Relaxed structures: V2Mn3CoSi2

Films of V2Mn3CoSi2 with (11-20) faces were cut to different thicknesses. Each has the bulk's composition, and bare surfaces. Indices refer to the conventional cell of the ordered crystal (R3m). On the cubic axes of the simpler crystal in which Mn and Co aren't told apart, (11-20) is of the type {110}. The in-plane lattice was held at the bulk's, and all atoms relaxed.

The (11-20) surface of V2Mn3CoSi2 (R3m), 3.9 Å film, spin-polarized, relaxed in r2SCAN (doubtful):
16
Lattice="6.8531 0.002 0 -2.2882 6.4628 0 0 0 14.9738" pbc="T T F"
V 5.706 3.177 6.339
Si 1.014 1.587 6.358
V 1.126 6.443 6.405
Mn 3.291 2.476 6.458
Mn 1.116 3.994 6.51
Si 3.38 4.898 6.467
Mn -1.218 5.651 6.454
Co 5.749 0.731 6.607
Co 4.605 3.963 8.367
Mn 2.261 0.763 8.464
Si 4.524 1.667 8.507
Mn -0.074 2.419 8.52
Mn 2.147 5.708 8.516
V 2.27 3.212 8.569
Si -0.13 4.818 8.616
V 4.562 6.408 8.635

The (11-20) surface of V2Mn3CoSi2 (R3m), 3.9 Å film, spin-polarized, relaxed in PBEsol (doubtful):
16
Lattice="6.8291 0 0 -2.2821 6.4456 0 0 0 14.9738" pbc="T T F"
Si 1.036 1.596 6.397
Si 3.363 4.848 6.43
V -1.102 3.187 6.506
Mn -1.256 5.676 6.545
V 1.111 6.385 6.498
Co 5.685 0.76 6.617
Mn 3.279 2.448 6.553
Mn 1.139 3.971 6.607
Mn 2.28 0.748 8.367
Mn -0.114 2.454 8.429
Co 4.544 3.983 8.357
Mn 2.138 5.671 8.421
Si 4.504 1.626 8.544
V 2.252 3.162 8.476
V -2.243 6.409 8.467
Si -0.105 4.819 8.577

The (11-20) surface of V2Mn3CoSi2 (R3m), 5.9 Å film, spin-polarized, relaxed in r2SCAN (doubtful):
24
Lattice="6.8531 0.002 0 -2.2882 6.4628 0 0 0 16.9477" pbc="T T F"
Mn -1.159 5.626 6.271
V 3.455 0.01 6.427
Si 1.036 1.593 6.378
Mn 3.318 2.455 6.406
V 5.689 3.148 6.391
Mn 1.064 4.034 6.395
Si 3.375 4.885 6.465
Co 5.762 0.728 6.61
Mn 2.234 0.785 8.474
Si 4.53 1.609 8.474
Mn -0.075 2.423 8.474
V 2.186 3.223 8.474
Co 4.499 4.027 8.474
Si -0.119 4.835 8.474
Mn 2.175 5.661 8.474
V 4.555 6.428 8.474
Co 5.762 0.728 10.337
V 3.455 0.01 10.521
Mn 3.318 2.455 10.542
Si 3.375 4.885 10.483
Si 1.036 1.593 10.569
V 5.689 3.148 10.557
Mn 1.064 4.034 10.553
Mn -1.159 5.626 10.677

The (11-20) surface of V2Mn3CoSi2 (R3m), 5.9 Å film, spin-polarized, relaxed in PBEsol (doubtful):
24
Lattice="6.8291 0 0 -2.2821 6.4456 0 0 0 16.9477" pbc="T T F"
Si 1.059 1.58 6.407
Si 3.362 4.846 6.417
Mn 3.315 2.438 6.544
V -1.135 3.209 6.461
Mn 1.111 3.972 6.549
Mn -1.212 5.634 6.499
V 1.086 6.413 6.517
Co 5.68 0.772 6.625
Mn 2.239 0.774 8.474
Si 4.502 1.601 8.474
Mn -0.079 2.437 8.474
V 2.213 3.184 8.474
Co 4.522 4.008 8.474
Si -0.063 4.822 8.474
Mn 2.196 5.622 8.474
V 4.536 6.437 8.474
Co 5.68 0.772 10.323
Mn 3.315 2.438 10.404
Mn 1.111 3.972 10.399
Mn -1.212 5.634 10.448
V 1.086 6.413 10.431
Si 1.059 1.58 10.541
V -1.135 3.209 10.486
Si 3.362 4.846 10.53

The (11-20) surface of V2Mn3CoSi2 (R3m), 7.9 Å film, spin-polarized, relaxed in r2SCAN (doubtful):
32
Lattice="6.8531 0.002 0 -2.2882 6.4628 0 0 0 18.9215" pbc="T T F"
Mn -1.166 5.633 6.243
Si 1.033 1.594 6.427
Mn 3.355 2.427 6.352
V 5.709 3.155 6.404
Mn 1.082 4.034 6.404
V 1.163 6.442 6.429
Si 3.387 4.879 6.486
Co 5.709 0.758 6.625
Mn 2.229 0.791 8.443
Si -0.078 4.843 8.433
Si 4.504 1.606 8.466
Mn -0.071 2.426 8.45
V 2.199 3.209 8.469
Co 4.518 4.022 8.486
Mn 2.208 5.639 8.465
V 4.549 6.458 8.454
Co 5.662 0.791 10.436
Si 1.066 1.611 10.488
Mn 3.352 2.407 10.457
V 5.693 3.226 10.467
Mn 1.084 4.022 10.478
Si 3.36 4.838 10.456
Mn -1.216 5.658 10.471
V 1.055 6.44 10.452
Co 4.565 3.989 12.297
Si 4.531 1.648 12.436
Mn 2.226 0.803 12.517
V 2.307 3.211 12.493
Si -0.111 4.825 12.495
V 4.565 6.386 12.517
Mn 2.211 5.658 12.57
Mn -0.022 2.402 12.679

The (11-20) surface of V2Mn3CoSi2 (R3m), 7.9 Å film, spin-polarized, relaxed in PBEsol (doubtful):
32
Lattice="6.8291 0 0 -2.2821 6.4456 0 0 0 18.9215" pbc="T T F"
Si 1.058 1.575 6.401
Si 3.356 4.848 6.431
Mn 3.313 2.436 6.544
V -1.13 3.21 6.46
Mn -1.228 5.63 6.515
V 1.078 6.414 6.514
Co 5.676 0.771 6.608
Mn 1.111 3.971 6.554
Mn 2.237 0.783 8.438
V 6.824 0.005 8.46
Si 4.507 1.596 8.463
Mn -0.07 2.415 8.451
V 2.208 3.194 8.499
Co 4.513 4.007 8.473
Si -0.055 4.822 8.478
Mn 2.225 5.622 8.468
Co 5.654 0.784 10.449
Si 1.086 1.599 10.443
V 1.067 6.416 10.423
Mn 3.366 2.399 10.454
V 5.683 3.228 10.462
Mn 1.096 4.006 10.483
Si 3.366 4.818 10.458
Mn -1.211 5.638 10.47
Co 4.535 3.994 12.313
Mn 2.252 0.748 12.368
Mn -0.087 2.407 12.406
V 2.219 3.192 12.408
Mn 2.172 5.659 12.377
Si 4.497 1.625 12.491
Si -0.083 4.798 12.52
V -2.271 6.433 12.461

The (11-20) surface of V2Mn3CoSi2 (R3m), 9.9 Å film, spin-polarized, relaxed in r2SCAN (doubtful):
40
Lattice="6.8531 0.002 0 -2.2882 6.4628 0 0 0 20.8954" pbc="T T F"
Mn 3.362 2.421 6.338
Mn -1.172 5.633 6.257
Si 1.039 1.586 6.448
V 5.72 3.154 6.396
Mn 1.085 4.031 6.413
V 1.159 6.43 6.424
Si 3.385 4.883 6.484
Co 5.693 0.77 6.626
Mn 2.227 0.794 8.428
Mn -0.093 2.434 8.449
Si -0.075 4.852 8.441
Si 4.496 1.604 8.472
V 2.206 3.207 8.478
Co 4.511 4.029 8.46
Mn 2.214 5.642 8.465
V 4.555 6.459 8.454
Co 5.672 0.788 10.448
Si 1.107 1.595 10.448
Mn 3.394 2.407 10.448
V 5.698 3.242 10.448
Mn 1.084 4.012 10.448
Si 3.379 4.823 10.448
Mn -1.205 5.627 10.448
V 1.067 6.436 10.448
Si 4.496 1.604 12.424
Mn -0.093 2.434 12.447
V 2.206 3.207 12.417
Co 4.511 4.029 12.436
Mn 2.214 5.642 12.43
V 4.555 6.459 12.441
Mn 2.227 0.794 12.467
Si -0.075 4.852 12.455
Co 5.693 0.77 14.269
Si 1.039 1.586 14.447
Si 3.385 4.883 14.411
V 5.72 3.154 14.5
Mn 1.085 4.031 14.482
V 1.159 6.43 14.471
Mn 3.362 2.421 14.557
Mn -1.172 5.633 14.638

The (11-20) surface of V2Mn3CoSi2 (R3m), 9.9 Å film, spin-polarized, relaxed in PBEsol (doubtful):
40
Lattice="6.8291 0 0 -2.2821 6.4456 0 0 0 20.8954" pbc="T T F"
Si 1.06 1.574 6.405
Si 3.35 4.852 6.433
Mn 3.314 2.439 6.532
V -1.128 3.205 6.456
Mn -1.227 5.629 6.505
V 1.081 6.413 6.519
Co 5.669 0.777 6.608
Mn 1.107 3.968 6.551
Mn 2.231 0.783 8.445
V 6.824 0.004 8.452
Si 4.497 1.595 8.469
Mn -0.08 2.41 8.456
V 2.208 3.195 8.491
Co 4.51 4.007 8.466
Si -0.054 4.824 8.478
Mn 2.227 5.626 8.474
Co 5.653 0.79 10.448
Si 1.104 1.595 10.448
Mn 3.391 2.403 10.448
V -1.135 3.23 10.448
Mn 1.082 4.004 10.448
Si 3.366 4.811 10.448
Mn -1.21 5.618 10.448
V 1.069 6.418 10.448
V 6.824 0.004 12.444
Si 4.497 1.595 12.427
Mn -0.08 2.41 12.439
V 2.208 3.195 12.404
Co 4.51 4.007 12.43
Si -0.054 4.824 12.417
Mn 2.227 5.626 12.421
Mn 2.231 0.783 12.451
Co 5.669 0.777 14.288
Mn 1.107 3.968 14.344
Mn 3.314 2.439 14.363
V -1.128 3.205 14.439
Mn -1.227 5.629 14.39
V 1.081 6.413 14.377
Si 1.06 1.574 14.49
Si 3.35 4.852 14.463
